Relaxed structures: Cmcm Gd3NbO7(111) on C2/m In2Ge2O7(010)

1 cell of Gd3NbO7(111) on 2 of In2Ge2O7(010), with [1-10] along [100]; the film is strained by +3.9% and −0.2% in the plane and −0.6% along its normal. The learned potential PET-MAD placed the film on the substrate, for up to three pairs of terminations. DFT then relaxed up to 6 Å on each side of the interface, with the rest of the substrate held and the rest of the film rigid, and the same atoms of each slab alone.

The interface (24 Gd, 20 Ge, 20 In, 8 Nb and 126 O atoms), relaxed in r2SCAN+rVV10:
198
Lattice="-1.428 6.5385 0 -9.877 0 0 0 0 53.76" pbc="T T F"
O -9.164 1.854 6.884
O -4.225 1.854 6.884
O -7.083 4.686 6.88
O -2.145 4.686 6.88
In -5.653 3.272 7.095
In -0.715 3.272 7.095
O -7.407 0.001 7.963
O -2.469 0.001 7.963
Ge -8.254 1.478 8.348
Ge -3.316 1.478 8.348
Ge -7.989 5.064 8.348
Ge -3.05 5.064 8.348
O -6.879 2.545 8.644
O -1.941 2.545 8.644
O -9.364 3.999 8.646
O -4.426 3.999 8.646
O -9.211 1.473 9.831
O -4.273 1.473 9.831
O -7.033 5.066 9.83
O -2.095 5.066 9.83
In -5.653 3.271 10.245
In -0.714 3.271 10.245
In -4.939 0.001 11.188
In -0.001 0.001 11.188
O -6.326 1.701 11.473
O -1.387 1.701 11.473
O -9.919 4.838 11.474
O -4.98 4.838 11.474
O -8.661 0.591 12.908
O -3.723 0.591 12.908
Ge -7.331 1.733 12.908
Ge -2.392 1.733 12.908
O -8.122 3.269 12.908
O -3.183 3.269 12.908
Ge -8.913 4.805 12.908
Ge -3.974 4.805 12.908
O -7.582 5.948 12.908
O -2.644 5.948 12.908
O -6.359 1.696 14.372
O -1.421 1.696 14.372
O -9.884 4.842 14.372
O -4.946 4.842 14.372
In -4.938 0 14.613
In 0 0 14.613
In -5.652 3.269 15.608
In -0.714 3.269 15.608
O -9.17 1.573 15.849
O -4.232 1.573 15.849
O -7.073 4.966 15.849
O -2.135 4.966 15.849
O -7.408 0 17.312
O -2.469 0 17.312
Ge -8.199 1.536 17.312
Ge -3.26 1.536 17.312
O -6.869 2.679 17.312
O -1.93 2.679 17.312
O -9.375 3.86 17.312
O -4.436 3.86 17.312
Ge -8.045 5.003 17.312
Ge -3.106 5.003 17.312
O -9.17 1.573 18.776
O -4.232 1.573 18.776
O -7.073 4.966 18.776
O -2.135 4.966 18.776
In -5.652 3.269 19.017
In -0.714 3.269 19.017
In -4.938 0 20.012
In 0 0 20.012
O -6.359 1.696 20.253
O -1.421 1.696 20.253
O -9.884 4.842 20.253
O -4.946 4.842 20.253
O -8.661 0.591 21.717
O -3.723 0.591 21.717
Ge -7.331 1.733 21.717
Ge -2.392 1.733 21.717
O -8.122 3.269 21.717
O -3.183 3.269 21.717
Ge -8.913 4.805 21.717
Ge -3.974 4.805 21.717
O -7.582 5.948 21.717
O -2.644 5.948 21.717
O -9.95 4.833 23.14
O -6.317 1.711 23.16
O -1.4 1.684 23.157
O -4.953 4.833 23.177
In -4.922 0.006 23.405
In -1.443 6.529 23.423
In -0.75 3.269 24.343
In -5.662 3.26 24.433
O -7.114 5.025 24.632
O -9.072 1.452 24.691
O -2.245 5.093 24.762
O -4.324 1.424 24.855
O -1.867 2.43 25.915
O -9.413 4.021 25.907
O -6.923 2.691 26.097
O -4.53 3.867 26.097
Ge -7.973 4.985 26.138
Ge -8.198 1.473 26.205
Ge -3.23 5.044 26.22
Ge -3.312 1.522 26.282
O -7.296 0.007 26.712
O -4.114 6.47 26.812
In -10.555 3.259 27.528
O -9.166 1.66 27.606
O -2.294 4.609 27.602
O -7.001 5.038 27.6
O -4.075 1.844 27.846
In -5.831 3.204 27.921
O -9.276 4.463 28.855
Nb -8.442 6.203 28.976
O -6.868 1.728 29.092
O -1.355 2.2 29.187
Gd -3.338 0.151 29.387
Gd -2.905 3.667 29.637
O -5.064 4.235 29.574
O -2.697 5.964 29.9
Gd -9.046 2.301 30
O -7.052 6.048 30.101
O -9.746 6.493 30.414
O -3.754 1.813 30.8
Gd -5.772 2.954 31.53
O -1.655 4.042 31.505
Nb -1.595 5.954 31.466
O -7.997 3.386 31.642
O -10.037 1.429 31.826
Gd -8.102 5.577 32.327
O -3.299 6.118 32.415
Gd -2.26 1.969 32.578
O -5.927 5.082 32.551
O -6.476 1.293 33.017
O -10.273 5.965 33.046
O -4.068 3.319 33.177
Gd -8.705 1.758 33.727
Nb -4.412 5.194 33.713
O -3.294 0.641 34.256
O -0.917 2.599 34.337
O -8.327 4.717 34.471
Gd -5.165 1.732 34.907
Gd -10.65 4.806 35.067
O -3.002 5.308 35.09
O -5.461 4.317 35.198
O -9.271 0.447 35.524
Gd -1.706 1.063 35.931
O -7.29 2.526 35.901
Nb -7.252 4.461 36.027
O -5.833 0.038 36.346
O -3.847 2.04 36.646
O -9.066 4.704 36.944
Gd -3.91 4.218 37.066
Gd -7.934 0.696 37.243
O -1.694 3.944 37.167
O -6.199 4.539 37.722
O -3.758 6.422 37.813
O -9.714 1.963 37.93
Gd -4.542 0.404 38.303
Nb -10.088 3.804 38.358
O -10.404 5.849 38.95
O -6.6 1.269 39.031
O -4.133 3.387 39.164
Gd -0.971 0.402 39.601
Gd -6.456 3.475 39.76
O -8.684 3.978 39.783
O -1.266 2.987 39.891
O -6.504 5.655 40.217
O -3.096 1.196 40.595
Gd -8.816 6.272 40.625
Nb -3.057 3.131 40.72
O -3.066 5.246 41.04
O -9.53 0.71 41.339
O -4.872 3.374 41.637
O -7.45 2.722 41.899
Gd -9.717 2.877 41.93
Gd -5.117 5.886 41.857
O -9.518 5.119 42.406
O -5.542 0.714 42.5
O -2.112 3.171 42.477
Gd -1.721 5.99 43.047
Nb -5.969 2.522 43.064
O -6.165 4.644 43.499
O -3.869 6.493 43.614
O -10.042 1.626 43.8
Gd -8.079 5.675 44.053
O -6.988 1.565 44.467
Gd -2.34 2.104 44.619
O -4.659 2.776 44.629
O -8.796 3.725 45.065
O -10.205 6.298 45.118
Gd -4.74 5.288 45.183
O -2.427 4.363 45.31
Nb -8.83 1.792 45.536
O -6.89 5.859 45.852
O -3.3 0.816 46.117
Gd -5.437 1.364 46.203
Gd -10.462 4.487 46.261
O -0.596 2.255 46.401
O -7.655 1.648 46.978

The strained slab of Cmcm Gd3NbO7(111) alone (24 Gd, 8 Nb and 56 O atoms), relaxed in r2SCAN+rVV10:
88
Lattice="-1.428 6.5385 0 -9.877 0 0 0 0 33.6" pbc="T T F"
O -8.091 6.252 7.134
O -1.167 2.757 8.191
Nb -7.21 0.231 8.687
O -7.643 2.027 8.914
Gd -2.986 3.46 8.937
O -2.764 5.768 9.234
O -5.184 4.03 9.337
Gd -9.551 3.056 9.612
O -9.729 5.523 9.757
O -5.804 0.205 9.937
Gd -5.007 6.077 9.996
O -3.61 1.784 10.268
Gd -5.966 2.589 10.776
O -1.697 3.898 10.849
Nb -1.655 5.89 10.778
O -10.058 1.328 11.03
O -8.049 3.351 11.418
O -3.394 6.061 11.747
O -5.906 5.286 11.95
Gd -8.172 5.536 11.883
Gd -2.282 2.006 12.071
O -10.409 5.925 12.439
O -6.564 1.199 12.613
O -4.12 3.313 12.655
Gd -8.707 1.764 13.165
Nb -4.436 5.137 13.213
O -3.315 0.648 13.726
O -0.939 2.606 13.807
O -8.349 4.724 13.941
Gd -5.187 1.739 14.377
Gd -10.672 4.812 14.537
O -3.023 5.315 14.56
O -5.483 4.324 14.668
O -9.292 0.454 14.994
Gd -1.727 1.07 15.401
O -7.312 2.533 15.371
Nb -7.273 4.468 15.497
O -5.854 0.045 15.816
O -3.869 2.047 16.116
O -9.088 4.711 16.413
Gd -3.932 4.225 16.536
O -1.716 3.951 16.637
Gd -7.956 0.703 16.713
O -6.221 4.545 17.192
O -3.78 6.429 17.284
O -9.736 1.97 17.4
Gd -4.563 0.411 17.773
Nb -10.11 3.811 17.828
O -10.426 5.856 18.42
O -6.622 1.276 18.501
O -4.154 3.394 18.634
Gd -0.992 0.409 19.071
Gd -6.478 3.482 19.23
O -8.706 3.985 19.253
O -1.288 2.994 19.361
O -6.526 5.662 19.687
O -3.118 1.203 20.065
Gd -8.838 6.279 20.095
Nb -3.079 3.138 20.19
O -3.088 5.253 20.51
O -9.552 0.717 20.809
O -4.894 3.381 21.107
Gd -5.139 5.893 21.327
O -7.472 2.729 21.369
Gd -9.739 2.884 21.4
O -2.134 3.178 21.947
O -9.54 5.126 21.876
O -5.564 0.721 21.97
Nb -5.991 2.528 22.534
Gd -1.742 5.997 22.517
O -6.187 4.651 22.969
O -3.891 6.5 23.084
O -10.064 1.633 23.27
Gd -8.101 5.682 23.523
O -7.01 1.572 23.937
Gd -2.362 2.111 24.089
O -4.681 2.783 24.099
O -8.817 3.732 24.535
O -10.227 6.305 24.588
Gd -4.761 5.295 24.653
O -2.449 4.37 24.78
Nb -8.851 1.798 25.006
O -6.912 5.866 25.322
O -3.322 0.823 25.587
Gd -5.459 1.371 25.673
Gd -10.484 4.494 25.731
O -0.618 2.262 25.871
O -7.677 1.655 26.448

The interface (24 Gd, 20 Ge, 20 In, 8 Nb and 126 O atoms), relaxed in r2SCAN+rVV10:
198
Lattice="-1.428 6.5385 0 -9.877 0 0 0 0 56" pbc="T T F"
O -9.164 1.854 7.382
O -4.225 1.854 7.382
O -7.083 4.686 7.378
O -2.145 4.686 7.378
In -5.653 3.272 7.593
In -0.715 3.272 7.593
O -7.407 0.001 8.462
O -2.469 0.001 8.462
Ge -8.254 1.478 8.847
Ge -3.316 1.478 8.847
Ge -7.989 5.064 8.846
Ge -3.05 5.064 8.846
O -6.879 2.545 9.142
O -1.941 2.545 9.142
O -9.364 3.999 9.144
O -4.426 3.999 9.144
O -9.211 1.473 10.329
O -4.273 1.473 10.329
O -7.033 5.066 10.328
O -2.095 5.066 10.328
In -5.653 3.271 10.743
In -0.714 3.271 10.743
In -4.939 0.001 11.687
In -0.001 0.001 11.687
O -6.326 1.701 11.971
O -1.387 1.701 11.971
O -9.919 4.838 11.972
O -4.98 4.838 11.972
O -8.661 0.591 13.406
O -3.723 0.591 13.406
Ge -7.331 1.733 13.406
Ge -2.392 1.733 13.406
O -8.122 3.269 13.406
O -3.183 3.269 13.406
Ge -8.913 4.805 13.406
Ge -3.974 4.805 13.406
O -7.582 5.948 13.406
O -2.644 5.948 13.406
O -6.359 1.696 14.87
O -1.421 1.696 14.87
O -9.884 4.842 14.87
O -4.946 4.842 14.87
In -4.938 0 15.111
In 0 0 15.111
In -5.652 3.269 16.106
In -0.714 3.269 16.106
O -9.17 1.573 16.347
O -4.232 1.573 16.347
O -7.073 4.966 16.347
O -2.135 4.966 16.347
O -7.408 0 17.81
O -2.469 0 17.81
Ge -8.199 1.536 17.81
Ge -3.26 1.536 17.81
O -6.869 2.679 17.81
O -1.93 2.679 17.81
O -9.375 3.86 17.81
O -4.436 3.86 17.81
Ge -8.045 5.003 17.81
Ge -3.106 5.003 17.81
O -9.17 1.573 19.274
O -4.232 1.573 19.274
O -7.073 4.966 19.274
O -2.135 4.966 19.274
In -5.652 3.269 19.515
In -0.714 3.269 19.515
In -4.938 0 20.51
In 0 0 20.51
O -6.359 1.696 20.751
O -1.421 1.696 20.751
O -9.884 4.842 20.751
O -4.946 4.842 20.751
O -8.661 0.591 22.215
O -3.723 0.591 22.215
Ge -7.331 1.733 22.215
Ge -2.392 1.733 22.215
O -8.122 3.269 22.215
O -3.183 3.269 22.215
Ge -8.913 4.805 22.215
Ge -3.974 4.805 22.215
O -7.582 5.948 22.215
O -2.644 5.948 22.215
O -9.934 4.859 23.645
O -6.306 1.707 23.664
O -1.411 1.688 23.656
O -4.937 4.829 23.68
In -0.025 0.001 23.914
In -6.358 6.519 23.923
In -0.811 3.31 24.803
In -5.614 3.246 24.947
O -9.047 1.516 25.093
O -7.04 4.95 25.164
O -2.237 5.054 25.247
O -4.328 1.387 25.405
O -1.873 2.32 26.374
O -9.48 4.089 26.402
Ge -8.078 1.385 26.541
O -6.958 2.764 26.618
O -4.563 3.951 26.64
Ge -7.961 4.94 26.644
Ge -3.318 1.403 26.842
Ge -3.148 4.998 26.768
O -6.938 0.116 26.876
O -3.951 6.453 27.349
In -10.389 2.922 27.837
O -9.056 1.325 27.964
O -2.132 4.417 28.053
O -7.404 4.825 28.316
O -4.063 1.909 28.364
In -5.845 3.338 28.407
O -10.352 3.055 29.828
Gd -8.506 6.479 29.788
O -7.136 2.357 29.966
Gd -2.827 3.325 29.951
O -4.967 4.004 30.157
O -2.695 5.252 30.762
Nb -8.8 2.674 30.987
O -8.88 0.794 31.12
O -5.477 0.303 31.177
O -8.86 4.836 31.266
Gd -4.681 6.082 31.258
O -3.256 2.021 31.849
Gd -5.577 2.478 31.916
O -10.447 2.935 32.228
Gd -11.002 5.396 32.214
O -7.759 2.882 32.629
O -5.455 4.725 32.823
O -1.594 0.179 32.97
Nb -1.822 2.09 33.332
Gd -7.648 5.189 33.327
O -2.278 4.009 33.881
O -5.784 1.466 33.997
O -9.715 6.036 34.006
Gd -4.122 5.218 34.623
Gd -8.107 1.678 34.732
O -2.99 1.29 34.827
O -0.496 2.198 34.788
O -8.187 3.893 35.166
O -6.207 5.973 35.543
Gd -10.499 4.51 35.573
Nb -4.74 1.369 35.669
O -4.749 3.484 35.988
O -2.764 5.486 36.288
O -6.555 1.612 36.586
Gd -1.399 1.125 36.708
O -9.059 0.852 36.809
Gd -6.851 4.142 36.885
O -3.688 1.446 37.364
O -1.247 3.33 37.456
O -8.63 5.409 37.572
Gd -3.458 3.85 37.945
Nb -7.576 0.712 38
O -7.893 2.757 38.592
O -5.516 4.715 38.673
O -1.621 0.295 38.806
Gd -9.764 3.849 39.243
Gd -3.944 0.383 39.402
O -6.173 0.885 39.425
O -10.06 6.434 39.533
O -3.993 2.563 39.859
O -2.012 4.642 40.237
Gd -6.305 3.18 40.267
Nb -0.546 0.038 40.362
O -0.555 2.154 40.682
O -8.446 4.156 40.981
O -2.361 0.282 41.279
Gd -8.51 6.334 41.402
O -6.293 6.061 41.502
Gd -2.656 2.812 41.578
O -9.37 0.116 42.058
O -6.929 2 42.149
O -4.436 4.079 42.266
Gd -9.14 2.571 42.68
Nb -4.814 5.953 42.708
O -3.631 1.448 43.274
O -1.271 3.445 43.257
O -8.755 5.46 43.489
Gd -5.557 2.627 43.846
Gd -10.99 5.644 44.043
O -3.369 6.045 44.062
O -5.882 5.123 44.18
O -9.695 1.278 44.544
O -7.72 3.36 44.886
Gd -2.018 1.93 44.988
O -6.171 0.815 45.083
Nb -7.662 5.306 45.119
O -4.312 2.922 45.629
O -2.082 4.418 45.916
Gd -4.296 5.138 45.927
O -9.471 5.661 46.127
Gd -8.178 1.633 46.3
O -2.751 0.65 46.549
O -6.527 5.474 46.663
Gd -4.906 1.22 46.926
O -10.029 2.631 47.098
Nb -10.562 4.396 47.186
O -6.693 1.881 47.716
O -1.256 4.96 48.726

The strained slab of Cmcm Gd3NbO7(111) alone (24 Gd, 8 Nb and 56 O atoms), relaxed in r2SCAN+rVV10:
88
Lattice="-1.428 6.5385 0 -9.877 0 0 0 0 33.6" pbc="T T F"
O -10.077 3.026 7.132
Gd -7.259 0.104 7.745
O -7.253 2.371 7.713
Gd -2.478 3.248 7.856
O -4.635 3.836 7.961
O -2.454 5.302 8.223
Nb -8.906 2.808 8.565
O -5.409 0.264 8.724
O -8.955 0.863 8.941
Gd -4.624 5.876 8.894
O -8.947 4.868 9.012
O -3.265 1.925 9.544
Gd -5.575 2.515 9.49
O -0.891 3.031 9.615
Gd -11.059 5.47 9.997
O -7.773 2.938 10.332
O -5.447 4.688 10.514
O -1.644 0.1 10.618
Nb -1.871 2.052 10.996
Gd -7.636 5.102 11.066
O -2.286 3.968 11.593
O -5.73 1.475 11.67
O -9.69 6.012 11.726
Gd -8.039 1.683 12.341
O -10.319 2.154 12.302
Gd -4.139 5.194 12.325
O -2.965 1.288 12.507
O -8.184 3.88 12.85
O -6.204 5.959 13.228
Gd -10.496 4.496 13.258
Nb -4.737 1.355 13.353
O -4.746 3.471 13.673
O -2.761 5.473 13.972
O -6.552 1.598 14.27
Gd -1.396 1.112 14.393
O -9.056 0.839 14.493
Gd -6.848 4.129 14.569
O -3.685 1.433 15.049
O -1.244 3.316 15.14
O -8.627 5.396 15.257
Gd -3.455 3.837 15.63
Nb -7.574 0.699 15.684
O -7.89 2.744 16.276
O -5.513 4.702 16.357
O -1.618 0.282 16.491
Gd -9.761 3.835 16.927
Gd -3.941 0.37 17.087
O -6.17 0.872 17.11
O -10.057 6.42 17.218
O -3.99 2.55 17.544
O -2.01 4.629 17.921
Nb -0.543 0.025 18.047
Gd -6.302 3.166 17.951
O -0.552 2.141 18.366
O -8.444 4.143 18.666
O -2.358 0.268 18.964
Gd -8.507 6.321 19.086
O -6.29 6.047 19.187
Gd -2.654 2.799 19.263
O -9.367 0.103 19.742
O -6.926 1.986 19.834
O -4.433 4.066 19.951
Gd -9.137 2.558 20.365
Nb -4.811 5.94 20.393
O -1.268 3.431 20.942
O -3.629 1.435 20.959
O -8.752 5.446 21.174
Gd -5.554 2.614 21.531
Gd -10.987 5.63 21.727
O -3.366 6.032 21.747
O -5.879 5.109 21.865
O -9.692 1.265 22.228
O -7.717 3.347 22.57
Gd -2.016 1.917 22.672
O -6.168 0.801 22.768
Nb -7.659 5.293 22.803
O -4.309 2.909 23.313
O -2.079 4.405 23.6
Gd -4.293 5.124 23.611
O -9.468 5.647 23.812
Gd -8.175 1.62 23.984
O -2.748 0.637 24.233
O -6.524 5.461 24.348
Gd -4.903 1.207 24.61
O -10.027 2.618 24.783
Nb -10.559 4.383 24.871
O -6.69 1.867 25.401
O -1.253 4.946 26.41
